Relaxed structures: amorphous SiO2/HfO2 with an oxide layer of 75% Mg and 25% In

Each slab has the added oxide between SiO2 below and HfO2 above. Learned potentials melted, quenched and relaxed it. DFT then relaxed only its middle, for up to 12 steps.

A slab (Hf24In2Mg6O105Si24), relaxed in r2SCAN:
161
Lattice="10.5 0 0 0 10.5 0 0 0 29" pbc="T T F"
O 2.996 5.014 5.382
O 5.246 6.572 5.722
O 5.366 3.873 5.783
Si 4.455 5.193 6.085
O 0.257 4.085 6.346
O 7.318 8.254 6.317
Si 1.819 4.564 6.449
O 7.016 1.911 6.521
O 10.146 8.079 6.671
Si 5.887 7.631 6.807
O 3.101 0.407 6.903
Si 5.922 2.995 7.043
O 2.465 3.141 6.97
O 1.563 6.036 7.113
O 4.772 8.794 7.06
Si 8.675 8.676 7.155
O 8.685 10.321 7.204
O 2.119 8.527 7.489
Si 8.118 1.306 7.555
Si 0.922 7.451 7.552
Si 3.418 9.474 7.636
Si 3.167 1.871 7.651
O 9.255 2.443 7.666
O 4.248 5.209 7.742
O 4.739 2.2 7.799
Si 10.026 3.853 7.799
O 6.521 4.073 8.134
O 9.201 5.213 8.2
O 6.17 6.789 8.18
O 8.483 7.932 8.58
Si 5.619 5.339 8.653
O 7.323 1.287 8.97
O 0.644 3.569 8.953
O 0.328 7.123 9.045
O 2.486 1.594 9.106
Si 9.276 6.598 9.099
O 3.622 9.763 9.238
Si 1.826 2.9 9.815
O 2.991 4.003 10.032
O 5.292 5.264 10.207
O 3.069 6.643 10.437
O 8.668 6.329 10.549
Si 7.265 0.932 10.574
O 7.828 9.954 10.712
Si 3.757 5.218 10.761
In 3.999 8.549 10.766
O 5.716 1.06 11.099
Mg 1.226 7.077 11.148
O 1.149 2.593 11.234
O 8.076 1.992 11.524
In 7.78 8.134 11.492
O 0.733 5.33 11.772
O 5.678 7.865 11.83
O 2.048 8.57 12.008
O 3.878 10.155 12.25
Si 0.794 3.794 12.272
O 3.84 4.932 12.35
Si 4.896 0.921 12.483
Mg 9.336 5.715 12.481
O 9.723 3.641 12.665
O 9.363 7.668 12.666
O 4.12 2.298 12.81
Si 8.654 2.419 12.982
Si 2.755 9.342 13.241
Si 3.479 3.689 13.354
O 1.86 3.6 13.457
O 6.519 5.603 13.46
O 5.821 0.389 13.687
O 9.386 1.257 13.775
Hf 5.544 7.243 13.841
O 7.587 3.239 13.913
O 3.588 8.07 14.038
O 2.214 10.401 14.236
O 7.012 8.604 14.303
Si 7.446 4.767 14.538
O 8.797 5.667 14.489
Mg 9.004 7.73 14.575
O 4.031 4.148 14.775
Si 6.364 10.028 14.954
O 9.886 9.087 15.581
O 7.411 0.51 15.67
Hf 9.502 0.529 15.668
O 5.123 6.537 15.668
O 5.178 2.174 16.003
O 6.786 4.509 16.002
O 5.293 9.445 16.007
Mg 2.612 0.453 16.06
Si 3.941 3.198 16.113
Hf 3.251 7.449 16.123
O 2.516 2.503 16.166
O 1.812 6.146 16.525
O 2.176 8.947 16.609
O 0.739 0.714 16.698
O 8.982 2.38 16.765
Hf 6.972 2.412 16.863
Mg 0.796 2.633 17.253
O 4.184 4.187 17.424
Hf 5.749 5.698 17.56
O 3.846 0.389 17.723
Hf 0.431 9.296 17.666
O 9.126 10.275 17.658
O 0.003 4.496 17.794
O 4.422 7.531 17.808
Si 0.884 5.892 17.868
O 7.352 6.672 17.983
O 10.411 7.248 18.026
Hf 5.372 9.625 18.125
O 6.62 0.929 18.275
O 7.042 3.848 18.396
O 1.913 2.514 18.934
Hf 8.884 3.936 19.089
O 1.99 5.753 19.069
O 1.566 9.814 19.149
O 7.07 9.057 19.232
Hf 8.252 0.285 19.324
Hf 8.562 7.521 19.321
Hf 2.886 0.738 19.394
Hf 3.304 3.964 19.355
Mg 3.411 7.316 19.507
O 9.361 2.125 19.71
O 4.635 5.595 19.661
O 9.609 9.196 19.812
O 4.297 9.341 19.799
O 4.33 2.303 19.861
O 9.345 5.713 19.87
O 8.421 0.482 21.444
O 8.422 3.959 21.445
O 3.183 7.47 21.449
O 8.434 7.471 21.44
O 3.17 0.482 21.454
O 3.171 3.961 21.453
O 0.451 0.473 21.65
O 5.699 0.472 21.649
O 5.7 3.966 21.649
O 0.461 7.469 21.64
O 5.71 7.47 21.637
O 0.451 3.966 21.651
Hf 4.583 2.22 21.94
Hf 9.834 2.218 21.933
Hf 4.595 5.718 21.931
Hf 9.847 5.717 21.927
Hf 4.594 9.22 21.933
Hf 9.847 9.219 21.925
Hf 1.924 0.47 23.041
Hf 7.178 0.471 23.032
Hf 1.926 3.965 23.04
Hf 7.178 3.966 23.033
Hf 1.932 7.468 23.034
Hf 7.184 7.469 23.025
O 3.22 2.221 23.422
O 8.471 2.22 23.413
O 3.229 5.718 23.404
O 8.479 5.718 23.395
O 3.228 9.221 23.405
O 8.479 9.222 23.394
O 0.777 2.218 23.463
O 6.029 2.22 23.462
O 0.788 5.722 23.458
O 6.039 5.723 23.453
O 0.787 9.216 23.456
O 6.04 9.217 23.455

A slab (Hf24In2Mg6O105Si24), relaxed in r2SCAN:
161
Lattice="10.5 0 0 0 10.5 0 0 0 29" pbc="T T F"
O 10.183 8.895 5.481
O 0.717 1.18 5.705
O 10.373 3.712 5.83
O 9.416 6.224 5.753
O 7.665 4.291 6.102
O 4.187 0.811 6.199
O 5.076 3.48 6.244
Si 9.2 7.764 6.247
Si 0.645 10.102 6.177
O 7.568 8.087 6.301
O 2.205 9.547 6.332
O 2.51 2.918 6.381
Si 9.216 4.729 6.406
Si 0.905 2.618 6.507
O 4.89 8.663 6.654
Si 3.995 2.358 6.773
Si 6.223 4.49 6.85
O 5.842 6.102 6.812
Si 3.746 9.859 6.873
Si 6.169 7.696 7.11
O 10.27 10.38 7.51
O 9.73 7.758 7.782
O 9.373 4.705 8.036
O 0.59 2.769 8.127
O 4.166 2.169 8.394
O 6.368 3.982 8.378
Si 9.988 9.17 8.524
O 3.679 10.112 8.493
O 6.127 0.39 8.675
O 6.428 7.874 8.734
Si 10.389 3.931 9.049
O 0.977 9.071 9.144
Si 4.596 0.791 9.156
O 8.571 9.499 9.201
Si 7.484 0.164 9.544
O 8.345 1.52 9.499
O 0.9 5.036 9.671
Si 6.562 4.532 9.862
O 7.495 5.832 9.892
Si 6.99 7.339 10.168
O 9.764 3.369 10.426
O 5.159 5.012 10.46
Si 1.276 8.635 10.691
O 4.323 0.819 10.751
Si 8.471 2.508 10.774
O 7.136 3.401 10.839
O 1.836 7.125 10.86
Si 1.533 5.535 11.072
O 5.669 7.591 11.059
O 8.167 7.882 11.111
O 6.943 10.441 11.065
O 2.307 9.741 11.175
O 2.87 4.655 11.294
O 10.455 8.849 11.576
Si 4.336 4.998 11.814
Si 3.491 10.495 11.898
O 8.534 1.695 12.168
Si 9.118 8.33 12.33
Si 7.506 0.467 12.496
O 0.768 5.28 12.471
Si 5.135 7.79 12.545
O 4.381 9.245 12.595
O 4.165 6.442 12.708
O 4.934 4.104 13.014
O 8.464 9.728 13.024
O 3.157 0.815 13.216
O 9.326 7.309 13.491
O 6.418 0.8 13.611
O 6.169 7.85 13.745
Si 0.965 4.747 14.009
O 10.293 3.729 14.325
O 2.361 3.849 14.31
Mg 4.764 10.429 14.259
Hf 4.062 4.892 14.631
Mg 2.466 1.822 14.831
Mg 8.744 9.958 14.945
O 1.212 6.024 15.017
O 0.018 9.18 15.276
O 4.383 1.365 15.522
In 9.908 7.081 15.48
In 6.272 2.258 15.578
O 0.695 1.22 15.729
O 8.289 1.173 15.686
O 4.384 6.546 15.701
Hf 6.361 7.825 15.777
O 7.678 3.679 15.873
O 7.924 6.598 15.869
O 4.673 9.235 15.87
Hf 9.525 2.854 15.972
O 4.877 4.045 16.116
Mg 3.087 8.003 16.101
O 7.473 9.352 16.314
Si 0.68 10.202 16.395
O 2.219 9.693 16.667
O 9.95 4.629 17.02
Mg 7.9 5.152 17.189
Hf 4.131 0.254 17.337
O 6.125 1.22 17.638
O 2.79 1.617 17.636
O 6.037 7.009 17.638
O 10.293 7.175 17.591
O 10.066 10.022 17.62
O 2.73 6.915 17.707
Hf 8.17 0.393 17.752
O 9.27 2.089 17.809
Hf 4.556 5.519 17.788
Hf 1.02 5.451 18.121
O 2.952 4.417 18.218
O 6.148 4.311 18.488
O 4.388 9.282 18.802
O 7.97 9.26 19.06
Hf 9.955 8.285 19.202
Hf 6.174 2.506 19.311
Hf 2.423 2.624 19.296
O 0.765 3.894 19.285
Hf 6.46 7.919 19.371
Hf 2.804 8.105 19.363
Mg 9.918 2.499 19.527
O 1.181 9.158 19.456
O 7.855 1.474 19.732
O 4.412 1.731 19.744
O 4.534 6.648 19.727
O 7.968 6.728 19.741
O 0.969 6.634 19.777
O 1.01 1.392 19.864
O 2.726 2.627 21.428
O 6.225 2.624 21.428
O 9.731 2.629 21.43
O 2.724 7.877 21.426
O 6.229 7.873 21.424
O 9.736 7.879 21.427
O 2.727 0.1 21.628
O 6.226 0.097 21.622
O 9.728 0.1 21.627
O 2.722 5.349 21.625
O 6.225 5.347 21.621
O 9.726 5.35 21.621
Hf 0.977 1.215 21.914
Hf 4.475 1.213 21.913
Hf 7.975 1.211 21.913
Hf 0.975 6.466 21.91
Hf 4.473 6.461 21.907
Hf 7.974 6.462 21.909
Hf 2.722 3.877 23.013
Hf 6.222 3.875 23.013
Hf 9.725 3.878 23.014
Hf 2.726 9.125 23.013
Hf 6.226 9.123 23.011
Hf 9.729 9.127 23.015
O 0.976 2.585 23.386
O 4.474 2.58 23.386
O 7.971 2.58 23.384
O 0.972 5.027 23.44
O 4.474 5.021 23.434
O 7.974 5.022 23.436
O 0.976 7.833 23.387
O 4.477 7.828 23.38
O 7.976 7.83 23.38
O 0.978 10.275 23.443
O 4.478 10.27 23.438
O 7.974 10.272 23.439

A slab (Hf24In2Mg6O105Si24), relaxed in r2SCAN:
161
Lattice="10.5 0 0 0 10.5 0 0 0 28" pbc="T T F"
O 1.71 0.561 5.054
O 2.025 3.406 5.181
O 2.77 6.049 5.443
O 9.518 6.581 5.433
O 8.828 3.955 5.492
O 10.242 9.147 5.527
O 4.935 7.755 5.557
O 2.35 8.626 5.561
Si 1.447 2 5.774
O 10.325 1.927 5.897
Si 1.227 9.735 5.897
O 7.623 1.511 6.002
Si 3.375 7.465 6.012
O 7.717 8.217 6.108
Si 2.111 4.739 6.157
Si 9.323 7.994 6.216
Si 8.882 2.516 6.269
Si 9.522 5.212 6.276
Si 6.15 8.318 6.528
O 5.924 9.937 6.62
O 0.576 4.932 6.656
Si 6.875 0.625 7.168
O 2.175 1.933 7.232
O 3.033 4.495 7.453
O 1.116 10.161 7.486
O 8.635 5.38 7.644
O 3.365 7.484 7.637
O 9.944 7.774 7.722
O 8.842 2.826 7.867
O 5.944 7.46 7.908
O 8.086 10.448 8.013
O 5.98 1.523 8.161
Si 1.67 0.915 8.384
Si 8.258 4.146 8.619
Si 4.543 7.228 8.727
O 6.67 3.954 8.842
Si 3.343 4.509 9.035
O 4.151 3.128 9.121
Si 5.668 2.711 9.198
O 2.901 0.196 9.276
O 4.376 5.76 9.339
Si 10.233 7.951 9.335
Si 8.21 10.259 9.617
O 0.703 0.863 9.729
O 1.162 8.662 9.773
O 9.137 9.012 9.931
O 2.123 4.498 10.013
O 4.495 8.307 9.972
O 9.023 3.997 10.076
O 10.144 6.576 10.065
O 6.667 9.866 10.161
Si 1.719 10.087 10.251
Mg 0.386 4.92 10.367
O 8.388 1.066 10.52
O 5.803 2.237 10.72
Si 5.631 8.89 10.944
O 6.423 7.622 11.606
Si 8.798 4.024 11.73
Hf 6.832 1.084 11.832
O 7.965 5.405 11.835
O 2.103 9.98 11.822
O 10.33 4.19 12.223
O 5.356 9.858 12.233
O 7.921 2.878 12.502
Si 6.896 6.355 12.492
O 5.591 5.5 12.895
O 8.035 10.174 12.882
O 0.181 0.238 13.436
Si 1.747 10.291 13.354
Mg 1.131 4.718 13.621
Mg 6.682 8.938 13.599
O 7.628 7.155 13.72
O 2.499 1.114 13.948
O 6.041 1.434 13.856
Si 9.139 0.029 13.977
O 3.114 5.49 13.961
O 0.454 6.533 14.118
Si 4.708 5.298 14.251
O 2.058 9.14 14.435
Mg 2.221 7.206 14.485
In 7.297 2.94 14.623
In 4.392 0.574 14.666
O 8.99 1.465 14.721
Mg 0.525 1.745 14.927
O 9.075 9.211 14.936
O 5.305 3.988 15.026
O 8.592 4.819 15.041
Hf 9.216 6.817 14.972
O 5.278 9.151 15.005
O 1.151 3.545 15.218
O 5.18 6.585 15.173
Si 4.839 7.936 15.966
O 3.204 7.82 16.263
O 8.039 7.528 16.543
O 3.444 0.274 16.57
O 0.346 0.419 16.608
O 10.444 5.71 16.744
O 0.17 8.284 16.714
O 7.658 2.694 16.827
O 7.14 10.39 16.845
O 3.368 5.119 16.949
Hf 1.866 9.403 16.915
Hf 1.525 4.256 17.021
Mg 5.225 4.323 17.041
Hf 8.703 4.415 17.029
Hf 8.87 9.441 17.022
O 6.918 5.256 17.173
O 5.329 7.823 17.523
O 5.19 2.521 17.799
O 10.224 3.26 17.768
O 2.123 2.599 17.998
Hf 6.921 1.296 18.144
Hf 3.713 1.323 18.302
Hf 0.284 1.483 18.346
Hf 3.492 6.627 18.291
Hf 7.087 6.851 18.291
Hf 0.048 7.013 18.37
O 1.948 8.046 18.463
O 1.863 0.138 18.747
O 8.925 0.525 18.657
O 8.869 8.238 18.705
O 1.689 5.534 18.801
O 8.855 5.593 18.794
O 5.315 0.196 18.876
O 5.224 5.663 18.887
O 0.065 1.461 20.449
O 0.07 6.707 20.445
O 3.571 1.457 20.455
O 7.072 1.464 20.46
O 3.58 6.705 20.45
O 7.087 6.712 20.454
O 0.075 4.179 20.647
O 0.073 9.433 20.639
O 3.578 9.43 20.642
O 7.077 9.434 20.65
O 3.576 4.178 20.651
O 7.075 4.185 20.657
Hf 1.824 0.045 20.928
Hf 5.327 0.049 20.941
Hf 8.824 0.053 20.934
Hf 1.825 5.292 20.932
Hf 5.327 5.296 20.939
Hf 8.829 5.3 20.936
Hf 0.072 2.708 22.039
Hf 3.572 2.707 22.043
Hf 7.073 2.714 22.047
Hf 0.076 7.961 22.029
Hf 3.578 7.959 22.033
Hf 7.081 7.962 22.039
O 1.817 1.411 22.404
O 5.319 1.414 22.416
O 8.825 1.419 22.412
O 1.826 6.664 22.398
O 5.332 6.665 22.409
O 8.836 6.668 22.411
O 1.823 3.855 22.466
O 5.32 3.858 22.471
O 8.826 3.862 22.468
O 1.827 9.106 22.453
O 5.326 9.106 22.463
O 8.829 9.112 22.461

A slab (Hf24In2Mg6O105Si24), relaxed in r2SCAN:
161
Lattice="10.5 0 0 0 10.5 0 0 0 29" pbc="T T F"
O 8.546 9.016 5.495
O 9.991 1.163 5.692
O 8.214 6.169 5.725
O 1.482 3.083 6.12
O 9.409 3.753 6.138
Si 9.007 10.452 6.247
O 6.736 4.058 6.321
Si 7.879 7.685 6.259
O 2.165 5.665 6.404
O 6.249 7.796 6.414
O 7.59 0.715 6.463
Si 10.462 2.546 6.481
Si 8.198 4.75 6.568
O 4.088 3.887 6.741
O 3.49 7.952 6.707
Si 2.477 4.132 6.888
O 5.176 10.099 6.93
Si 4.969 8.501 7.152
Si 2.273 7.023 7.302
Si 5.566 3.624 7.369
O 0.841 7.789 7.351
Si 6.334 0.602 7.482
O 9.816 9.944 7.572
O 5.664 2.043 7.682
O 8.616 7.689 7.696
O 10.492 2.224 8.064
Si 10.016 8.405 8.073
O 8.33 4.993 8.185
O 2.137 4.033 8.473
O 4.992 8.235 8.741
O 6.987 0.029 8.847
O 5.89 4.426 8.768
O 2.608 6.528 8.827
Si 7.31 4.896 9.449
Si 0.231 1.547 9.523
O 0.728 10.462 9.548
Si 2.207 5.177 9.647
O 10.127 7.941 9.601
O 7.08 6.362 10.148
O 2.987 9.399 10.145
Si 4.499 8.832 10.156
O 9.396 1.741 10.387
O 1.392 2.248 10.441
O 7.915 3.914 10.541
O 0.856 5.673 10.473
Si 6.902 10.48 10.483
O 3.301 4.675 10.74
Si 1.525 9.689 10.739
O 5.344 10.057 10.706
Si 0.12 7.098 10.863
O 6.956 1.51 11.017
O 4.786 7.545 11.12
Si 8.214 2.473 11.24
O 7.898 9.481 11.182
Si 6.179 6.776 11.416
O 1.253 8.213 11.429
Si 1.725 1.695 11.942
O 1.126 0.134 12.04
O 3.244 1.24 12.018
Si 4.276 4.364 12
O 5.639 5.309 12.002
O 9.668 7.118 12.144
O 4.959 2.926 12.236
O 8.565 2.724 12.778
O 6.78 7.272 12.839
Mg 8.231 8.658 12.884
O 1.195 2.768 13.01
Si 4.343 1.677 13.097
Mg 0.574 8.009 13.29
O 3.674 4.91 13.394
O 5.356 0.447 13.461
Mg 1.777 4.696 13.936
O 1.714 6.714 13.996
Hf 5.653 5.864 14.118
In 9.935 2.801 14.202
O 7.886 10.4 14.238
O 3.583 2.155 14.399
O 9.648 8.377 14.564
Si 6.353 0.101 14.719
O 4.308 7.184 14.789
O 10.488 4.683 14.902
O 7.465 5.772 15.084
Si 2.792 6.757 15.193
In 9.437 6.437 15.319
O 0.015 1.297 15.48
O 5.502 4.465 15.481
O 5.957 9.195 15.502
Mg 9.373 10.149 15.508
O 5.989 1.327 15.812
Mg 4.387 2.96 15.883
O 2.632 5.337 15.969
O 2.444 8.035 16.125
Mg 4.107 9.048 16.094
Hf 6.776 5.024 17.009
Hf 1.092 1.388 17.22
O 2.757 2.854 17.154
O 8.001 3.162 17.249
O 8.345 6.814 17.178
O 0.005 9.944 17.195
O 2.604 10.345 17.186
O 0.222 3.262 17.327
O 0.481 6.629 17.338
O 7.862 10.294 17.267
O 5.751 6.618 17.42
Hf 6.716 8.337 17.44
Hf 1.46 4.779 17.575
Hf 6.678 1.65 17.681
Hf 1.264 8.507 17.733
O 5.468 3.481 17.794
O 5.005 9.172 17.923
O 10.302 1.352 18.825
O 5.06 1.28 18.85
Hf 3.817 3.021 18.905
Hf 9.266 3.232 18.861
Hf 9.332 6.571 18.944
Hf 3.697 10.25 18.927
Hf 9.142 10.157 18.881
O 10.446 4.915 19.142
O 2.653 4.701 19.157
O 7.86 4.971 19.191
O 10.249 8.407 19.166
O 2.494 1.45 19.338
O 7.67 8.476 19.253
O 2.46 8.621 19.294
O 7.849 1.461 19.354
O 3.698 3.181 20.986
O 8.948 3.182 20.993
O 3.7 6.68 20.985
O 8.95 6.678 20.992
O 3.699 10.177 20.984
O 8.951 10.179 20.993
O 1.17 3.184 21.181
O 6.422 3.185 21.184
O 1.172 6.683 21.183
O 6.424 6.685 21.186
O 1.171 10.184 21.184
O 6.423 10.186 21.184
Hf 2.285 1.435 21.469
Hf 7.537 1.435 21.476
Hf 2.286 4.934 21.469
Hf 7.538 4.935 21.478
Hf 2.287 8.434 21.47
Hf 7.539 8.435 21.477
Hf 4.95 3.184 22.57
Hf 10.203 3.183 22.575
Hf 4.95 6.684 22.571
Hf 10.203 6.683 22.575
Hf 4.95 10.183 22.57
Hf 10.203 10.184 22.576
O 3.656 1.432 22.94
O 8.907 1.435 22.949
O 3.657 4.935 22.941
O 3.657 8.432 22.942
O 0.849 1.435 22.997
O 6.097 1.434 22.997
O 0.85 4.933 22.996
O 6.097 4.934 22.998
O 8.908 4.936 22.951
O 0.849 8.435 22.996
O 6.097 8.436 22.997
O 8.909 8.431 22.95

A slab (Hf24In2Mg6O105Si24), relaxed in r2SCAN:
161
Lattice="10.5 0 0 0 10.5 0 0 0 28" pbc="T T F"
O 1.194 2.421 5.053
O 9.444 0.815 5.412
O 1.853 4.984 5.435
O 3.773 2.955 5.478
O 1.628 7.661 5.53
O 5.391 8.342 5.686
O 7.312 9.922 5.711
O 5.031 0.62 5.826
Si 2.246 3.444 5.77
O 3.962 6.274 5.756
O 1.341 10.381 5.831
Si 0.433 1.247 5.874
O 9.752 8.802 6.001
Si 2.404 6.354 6.125
O 6.418 5.698 6.257
Si 0.856 8.887 6.269
Si 5.823 9.786 6.3
Si 8.786 10.09 6.264
Si 4.861 2.137 6.385
O 6.269 3.005 6.397
Si 5.295 6.881 6.4
Si 6.443 4.4 7.249
O 0.125 1.775 7.378
O 2.088 3.343 7.369
O 2.34 6.485 7.754
O 4.353 1.982 7.936
O 1.108 8.76 7.866
O 5.719 9.681 7.929
O 8.699 10.322 7.879
O 5.27 7.155 8.002
O 5.158 4.375 8.245
O 7.704 4.504 8.28
Si 0.986 2.712 8.358
Si 1.553 7.498 8.768
Si 5.941 8.342 8.857
O 0.121 3.906 9.005
Si 4.508 3.111 9.082
O 0.213 6.686 9.161
O 7.563 8.447 9.252
Si 8.352 9.903 9.367
O 1.13 1.645 9.618
O 7.284 0.471 9.94
O 3.14 3.466 9.91
Si 7.815 4.53 9.907
Si 0.094 5.255 9.896
O 2.44 7.872 10.048
O 5.466 2.451 10.201
O 9.781 10.063 10.166
O 5.229 8.457 10.292
O 7.987 2.992 10.381
O 6.494 5.304 10.449
O 9.105 5.29 10.517
Si 0.534 0.527 10.648
Si 6.881 1.841 10.692
O 1.359 5.165 10.896
O 1.851 10.17 11.054
Si 2.694 4.32 11.248
O 3.967 5.3 11.474
Si 2.291 8.671 11.461
Si 5.562 5.406 11.767
Si 5.259 8.365 11.904
O 0 1.195 12.043
O 6.948 1.556 12.247
O 3.704 8.698 12.307
O 5.725 6.886 12.397
O 1.232 7.998 12.432
O 2.319 3.621 12.676
O 6.104 4.222 12.703
O 6.218 9.321 12.758
Mg 8.728 1.554 12.965
In 1.015 2.131 13.625
Mg 6.015 0.593 13.674
O 9.108 8.059 13.67
O 4.837 2.156 14.041
O 9.65 2.849 14.01
Si 5.48 3.655 14.103
Hf 0.363 7.535 14.123
O 0.356 5.56 14.212
O 7.974 0.362 14.367
O 4.304 4.717 14.449
In 7.303 8.47 14.429
Hf 2.388 4.981 14.635
Mg 9.279 4.469 14.898
O 2.451 7.051 15.016
O 2.189 10.476 15.001
O 6.719 3.612 15.165
Mg 3.475 8.864 15.154
O 5.233 9.976 15.245
Mg 3.549 1.42 15.333
O 2.038 2.906 15.281
O 7.077 6.695 15.406
Si 8.489 0.481 15.897
O 10.045 0.818 16.095
O 0.29 8.249 16.12
O 8.075 9.46 16.475
O 2.051 5.04 16.628
O 10.051 4.447 16.714
O 7.434 1.388 16.77
Hf 1.053 10.13 16.771
O 4.797 1.585 16.91
Hf 6.262 3.193 17.123
O 5.124 4.853 17.052
O 5.503 8.23 17.134
Hf 6.499 6.344 17.228
Hf 1.535 6.903 17.204
O 2.661 8.761 17.183
Hf 6.039 10.258 17.191
Hf 1.226 3.23 17.316
O 2.031 1.245 17.554
O 7.56 4.49 17.852
O 8.218 6.926 18.212
O 2.776 3.445 18.541
Hf 9.367 5.022 18.509
O 2.883 6.633 18.604
Hf 4.116 8.181 18.6
Hf 8.801 8.805 18.577
O 0.072 9.777 18.584
Hf 3.75 1.704 18.665
Mg 3.998 4.981 18.697
O 0.22 6.566 18.757
O 7.26 9.916 18.842
O 4.631 10.224 18.756
O 5.365 2.969 19.009
O 0.064 3.371 18.965
O 5.415 6.64 19.064
O 9.402 4.904 20.649
O 4.152 8.401 20.649
O 9.403 8.404 20.649
O 4.154 1.401 20.652
O 9.404 1.402 20.65
O 4.152 4.903 20.651
O 1.432 1.395 20.846
O 6.681 1.396 20.847
O 1.431 4.893 20.846
O 6.681 4.894 20.848
O 1.431 8.395 20.846
O 6.681 8.395 20.845
Hf 0.319 3.145 21.134
Hf 5.569 3.146 21.136
Hf 0.319 6.645 21.132
Hf 5.568 6.645 21.134
Hf 0.318 10.145 21.135
Hf 5.568 10.144 21.134
Hf 2.904 1.394 22.236
Hf 8.155 1.395 22.236
Hf 2.903 4.894 22.235
Hf 8.155 4.895 22.234
Hf 2.904 8.393 22.234
Hf 8.154 8.395 22.235
O 4.199 3.149 22.607
O 9.45 3.15 22.605
O 4.199 6.649 22.607
O 9.45 6.65 22.605
O 4.2 10.146 22.606
O 9.45 10.15 22.608
O 1.758 3.143 22.661
O 7.009 3.145 22.663
O 1.759 6.643 22.658
O 7.01 6.645 22.66
O 1.759 10.144 22.66
O 7.009 10.145 22.659

A slab (Hf24In2Mg6O105Si24), relaxed in r2SCAN:
161
Lattice="10.5 0 0 0 10.5 0 0 0 28" pbc="T T F"
O 4.05 3.231 5.045
O 6.595 4.036 5.118
O 1.349 4.02 5.298
O 7.47 6.649 5.308
O 6.12 1.372 5.455
O 3.249 5.728 5.528
O 5.039 7.69 5.463
Si 5.555 2.891 5.63
O 9.084 4.483 5.716
O 6.96 9.418 5.665
Si 2.902 4.169 5.778
Si 7.578 5.099 5.882
Si 6.583 7.89 5.944
O 8.576 0.774 6.136
Si 0.034 3.964 6.282
Si 3.808 7.034 6.292
Si 7.029 0.372 6.391
O 2.605 8.134 6.402
O 0.534 10.145 6.634
O 0.008 2.388 6.67
Si 9.966 0.881 6.946
O 5.448 2.96 7.236
Si 1.488 8.949 7.288
O 2.979 3.756 7.369
O 6.995 5.216 7.417
O 0.316 5.029 7.474
O 6.71 7.757 7.569
O 4.504 6.445 7.666
O 0.514 7.755 7.844
O 6.599 0.377 8.015
Si 6.077 6.374 8.136
Si 4.164 3.02 8.193
O 2.411 9.719 8.373
O 9.461 0.794 8.476
Si 0.559 6.25 8.484
O 3.743 1.508 8.602
Si 7.834 0.843 9.054
O 1.953 6.13 9.223
Si 2.657 0.542 9.31
O 1.324 1.426 9.475
O 9.842 6.15 9.536
O 7.364 2.252 9.561
O 4.391 3.857 9.58
Mg 3.691 5.843 9.661
O 5.883 6.281 9.723
O 7.856 10.129 10.15
Mg 8.15 3.639 10.522
O 9.856 2.923 10.65
O 3.196 0.132 10.798
Si 0.346 1.716 10.752
O 7.995 5.705 11.045
Si 9.378 6.567 11.003
O 9.338 8.164 11.127
O 10.235 0.225 11.186
Si 4.784 3.768 11.227
Si 8.955 9.738 11.243
Si 6.315 5.85 11.318
O 6.375 4.113 11.445
O 4.42 5.377 11.485
O 4.284 2.365 11.791
O 1.357 2.098 11.99
Si 3.868 0.789 12.135
O 10.25 5.941 12.227
O 6.397 7.082 12.332
O 5.17 10.437 12.54
O 8.275 9.904 12.717
O 2.165 5.37 13.027
In 5.519 8.616 13.299
Si 0.616 5.306 13.402
O 2.959 0.769 13.524
O 4.554 4.39 13.837
O 4.027 7.195 13.766
Hf 1.096 1.817 13.865
Si 3.529 5.658 13.9
O 0.142 3.837 13.977
Si 9.045 9.885 14.146
O 10.025 8.577 14.153
O 10.005 0.703 14.308
O 0.307 6.215 14.819
Si 0.462 7.853 15.226
O 7.873 9.552 15.193
Mg 4.012 0.447 15.271
O 1.887 8.628 15.363
O 5.13 9.238 15.369
O 2.214 2.296 15.466
O 3.07 5.634 15.501
In 4.084 3.512 15.616
Mg 9.827 4.46 15.678
Mg 3.735 7.623 15.691
O 5.35 1.787 15.979
O 0.017 7.939 16.795
Hf 6.74 9.089 16.77
O 8.26 4.125 16.955
O 5.443 7.202 16.997
O 3.016 0.358 17.145
O 0.451 3.851 17.079
O 5.661 4.174 17.142
O 0.365 0.49 17.208
O 7.964 7.453 17.188
O 7.689 0.507 17.332
Hf 6.823 2.34 17.344
O 3.02 3.804 17.419
Hf 1.589 2.184 17.543
Mg 1.882 5.564 17.495
O 2.762 7.515 17.459
Hf 1.592 9.28 17.517
Hf 6.829 5.786 17.633
O 5.385 9.402 18.361
O 0.121 5.851 18.607
Hf 9.362 0.455 18.698
Hf 9.603 4.027 18.717
Hf 9.468 7.549 18.673
Hf 4.206 0.474 18.81
O 5.419 2.146 18.769
Hf 4.251 7.487 18.76
Hf 4.344 4.054 18.855
O 0.109 2.245 18.993
O 0.189 9.192 18.973
O 8.107 2.377 19.081
O 5.502 5.792 19.131
O 2.853 2.114 19.231
O 3.006 5.688 19.224
O 8.148 5.699 19.187
O 8.185 9.235 19.198
O 2.927 9.293 19.239
O 4.061 0.49 20.867
O 9.309 0.491 20.861
O 4.058 3.986 20.868
O 9.307 3.987 20.863
O 4.056 7.484 20.862
O 9.305 7.486 20.856
O 1.53 0.489 21.061
O 6.777 0.485 21.058
O 1.528 3.987 21.062
O 6.777 3.984 21.061
O 1.524 7.487 21.051
O 6.775 7.486 21.05
Hf 7.893 2.236 21.345
Hf 2.641 5.739 21.346
Hf 7.891 5.736 21.34
Hf 2.641 9.236 21.343
Hf 7.891 9.236 21.338
Hf 2.644 2.239 21.352
Hf 0.055 0.486 22.449
Hf 0.052 7.486 22.443
Hf 5.305 7.484 22.446
Hf 5.306 0.483 22.452
Hf 0.053 3.987 22.451
Hf 5.305 3.985 22.453
O 4.007 2.239 22.832
O 9.256 2.239 22.823
O 4.006 5.739 22.823
O 9.254 5.742 22.819
O 4.008 9.235 22.818
O 9.257 9.237 22.813
O 1.198 2.237 22.875
O 6.45 2.233 22.872
O 1.197 5.739 22.869
O 6.449 5.737 22.867
O 1.199 9.234 22.868
O 6.451 9.232 22.868
